Relaxed surfaces of Hg4TeSe2S (I-42m)

Miller indices refer to the conventional cell with roughly a = 6.3 Å, c = 12.6 Å. A slab's termination, or an adsorbate's site, needn't be the most stable one. Unless it was free, the lattice is the bulk crystal's, which may come from another functional.

A (001) slab (12 Hg, 3 S, 6 Se and 3 Te atoms), relaxed in r2SCAN+rVV10 with the first 14 atoms held:
24
Lattice="6.1813 0 0 0 6.1813 0 0 0 32.7445" pbc="T T F"
Te 0 0 11.739
S 3.091 3.091 11.739
Hg 4.532 1.65 13.292
Hg 1.65 4.532 13.292
Se 3.091 0 14.82
Se 0 3.091 14.82
Hg 1.441 1.441 16.348
Hg 4.74 4.74 16.348
S 0 0 17.9
Te 3.091 3.091 17.9
Hg 4.74 1.441 19.453
Hg 1.441 4.74 19.453
Se 3.091 0 20.981
Se 0 3.091 20.981
Hg 1.521 4.661 8.415
Se 3.297 0.165 8.56
Se 6.017 2.885 8.56
Hg 1.668 1.607 10.159
Hg 4.574 4.514 10.159
Hg 1.587 1.562 22.535
Hg 4.62 4.594 22.535
S 3.266 2.915 24.007
Te 5.949 0.233 24.294
Hg 1.617 4.564 24.299

A (001) slab (12 Hg, 3 S, 6 Se and 3 Te atoms), relaxed in r2SCAN+rVV10 with the first 12 atoms held:
24
Lattice="6.1813 0 0 0 6.1813 0 0 0 31.192" pbc="T T F"
Te 0 0 11.739
S 3.091 3.091 11.739
Hg 4.532 1.65 13.292
Hg 1.65 4.532 13.292
Se 3.091 0 14.82
Se 0 3.091 14.82
Hg 1.441 1.441 16.348
Hg 4.74 4.74 16.348
S 0 0 17.9
Te 3.091 3.091 17.9
Hg 4.74 1.441 19.453
Hg 1.441 4.74 19.453
Hg 5.247 0.934 7.347
Hg 0.934 5.247 7.347
Se 3.091 0 8.635
Se 0 3.091 8.635
Hg 1.655 1.655 10.185
Hg 4.527 4.527 10.185
Se 3.091 0 20.923
Se 0 3.091 20.923
Hg 1.628 1.628 22.576
Hg 4.553 4.553 22.576
S 3.091 3.091 23.868
Te 0 0 24.052

A (110) slab (12 Hg, 3 S, 6 Se and 3 Te atoms), relaxed in r2SCAN+rVV10 with the first 8 atoms held:
24
Lattice="7.5544 0 0 -2.4966 7.1299 0 0 0 25.3347" pbc="T T F"
Te 0 0 11.501
Hg 2.616 1.005 11.501
S 2.529 3.565 11.501
Hg 4.974 4.329 11.501
Hg 1.263 4.463 13.539
Se 3.777 0 13.686
Se -1.248 3.565 13.686
Hg 6.288 0.898 13.834
Te 2.462 3.612 6.823
S -2.462 7.105 7.018
Hg 2.196 1.012 7.716
Hg 4.828 4.722 7.716
Hg 6.36 0.847 9.033
Hg 1.433 4.343 9.294
Se -1.158 3.501 9.391
Se 1.371 7.066 9.391
Te 2.597 3.517 15.793
S -2.435 7.086 15.858
Hg 2.54 0.708 15.989
Hg 5.229 4.498 15.989
Hg 6.025 1.085 17.427
Hg 0.896 4.723 17.58
Se 3.753 0.073 18.244
Se 6.229 3.563 18.244

A (102) slab (20 Hg, 5 S, 10 Se and 5 Te atoms), relaxed in r2SCAN+rVV10:
40
Lattice="6.1813 0 0 0 17.4554 0 0 0 23.1522" pbc="T T F"
Te 0.081 17.445 6.854
Se 0.094 13.023 7.02
Se 6.135 4.216 7.069
S 6.061 8.843 7.195
Hg 0.763 6.594 7.513
Hg 1.334 15.173 7.815
Hg 1.394 2.204 7.919
Hg 1.233 10.806 7.867
Hg 4.739 13.197 9.133
Hg 4.719 17.36 9.14
Te 3.144 6.528 9.155
Hg 4.815 4.268 9.386
Se 3.273 10.938 9.438
S 3.235 15.263 9.439
Hg 4.842 8.742 9.49
Se 3.264 2.103 9.663
Hg 1.506 6.452 11.375
Se 0.094 17.444 11.442
S 0.044 4.35 11.576
Hg 1.717 10.843 11.591
Te 0.03 13.078 11.576
Hg 1.717 15.312 11.561
Se 0.094 8.711 11.71
Hg 1.506 2.248 11.777
Se 3.264 6.596 13.49
S 3.235 10.892 13.713
Se 3.273 15.217 13.714
Hg 4.842 17.413 13.662
Hg 4.815 4.431 13.766
Te 3.144 2.172 13.997
Hg 4.719 8.795 14.012
Hg 4.739 12.958 14.019
Hg 1.394 6.496 15.234
Hg 1.334 10.982 15.337
Hg 1.233 15.349 15.285
Hg 0.763 2.106 15.639
S 6.061 17.312 15.958
Se 6.135 4.484 16.083
Se 0.094 13.132 16.132
Te 0.081 8.71 16.298

A (114) slab (20 Hg, 5 S, 10 Se and 5 Te atoms), relaxed in r2SCAN+rVV10 with the first 16 atoms held:
40
Lattice="8.7417 0 0 4.3708 10.6949 0 0 0 25.6666" pbc="T T F"
Hg 8.742 0.99 10.812
Te 4.371 3.55 10.907
S 8.742 3.55 10.907
Hg 4.371 0.748 10.982
Hg 2.038 4.444 12.176
Hg 6.704 4.444 12.176
Se 6.556 7.111 12.166
Se 10.927 7.111 12.166
Hg 8.742 8.112 13.33
Te 4.371 10.672 13.425
S 8.742 10.672 13.425
Hg 4.371 7.871 13.5
Hg 2.333 0.872 14.694
Hg 6.409 0.872 14.694
Se 2.185 3.538 14.684
Se 6.556 3.538 14.684
Se 2.123 3.691 6.916
Se 6.555 3.69 6.92
Te 8.68 7.289 8.033
Hg 2.209 1.628 8.191
Hg 6.5 1.629 8.198
Hg 4.338 4.618 8.187
S 4.313 7.139 8.238
Hg 8.715 4.544 8.417
Hg 6.393 7.402 9.549
Hg 10.958 7.412 9.541
Se 6.543 10.443 9.77
Se 10.948 10.442 9.775
Te 8.259 6.96 15.915
S 3.946 7.07 15.905
Hg 8.817 4.146 16.149
Hg 4.435 4.455 16.06
Hg 5.616 8.615 16.634
Hg 10.138 8.638 16.693
Se 7.168 10.503 17.197
Se 11.611 10.6 17.157
Hg 1.534 1.828 18.059
Hg 6.062 1.973 18.127
S 8.425 3.285 18.472
Te 3.988 3.55 18.651
